Relaxed crystal structures

PrMn2Si2 (I4/mmm), relaxed in r2SCAN:
{"group": "I4/mmm", "cell": {"a": 4.149, "c": 10.482}, "sites": [["Pr", "2a", 0, 0, 0], ["Mn", "4d", 0, 0.5, 0.25], ["Si", "4e", 0, 0, 0.382]]}

PrMn2GeSi (I4mm), relaxed in r2SCAN:
{"group": "I4mm", "cell": {"a": 4.163, "c": 10.765}, "sites": [["Pr", "2a", 0, 0, 0], ["Mn", "4b", 0, 0.5, 0.2531], ["Si", "2a", 0, 0, 0.3805], ["Ge", "2a", 0, 0, 0.6169]]}

AcMn2Si2 (I4/mmm), relaxed in r2SCAN:
{"group": "I4/mmm", "cell": {"a": 4.282, "c": 10.761}, "sites": [["Ac", "2a", 0, 0, 0], ["Mn", "4d", 0, 0.5, 0.25], ["Si", "4e", 0, 0, 0.3768]]}

YMn2SnSi (I4mm), relaxed in r2SCAN:
{"group": "I4mm", "cell": {"a": 4.107, "c": 11.442}, "sites": [["Y", "2a", 0, 0, 0], ["Mn", "4b", 0, 0.5, 0.2767], ["Si", "2a", 0, 0, 0.3958], ["Sn", "2a", 0, 0, 0.6251]]}

ThMn2GaSi (I4mm), relaxed in r2SCAN:
{"group": "I4mm", "cell": {"a": 4.144, "c": 10.749}, "sites": [["Th", "2a", 0, 0, 0], ["Mn", "4b", 0, 0.5, 0.254], ["Si", "2a", 0, 0, 0.3838], ["Ga", "2a", 0, 0, 0.6162]]}

NdMn2SnSi (I4mm), relaxed in r2SCAN:
{"group": "I4mm", "cell": {"a": 4.248, "c": 11.326}, "sites": [["Nd", "2a", 0, 0, 0], ["Mn", "4b", 0, 0.5, 0.2693], ["Si", "2a", 0, 0, 0.3859], ["Sn", "2a", 0, 0, 0.6228]]}

Mn2PdSi (Fm-3m), relaxed in r2SCAN:
{"group": "Fm-3m", "cell": {"a": 6.103}, "sites": [["Mn", "8c", 0.25, 0.25, 0.25], ["Pd", "4b", 0.5, 0.5, 0.5], ["Si", "4a", 0, 0, 0]]}

SrMn2SiAs (I4mm), relaxed in r2SCAN:
{"group": "I4mm", "cell": {"a": 4.187, "c": 11.434}, "sites": [["Sr", "2a", 0, 0, 0], ["Mn", "4b", 0, 0.5, 0.2542], ["Si", "2a", 0, 0, 0.368], ["As", "2a", 0, 0, 0.6281]]}
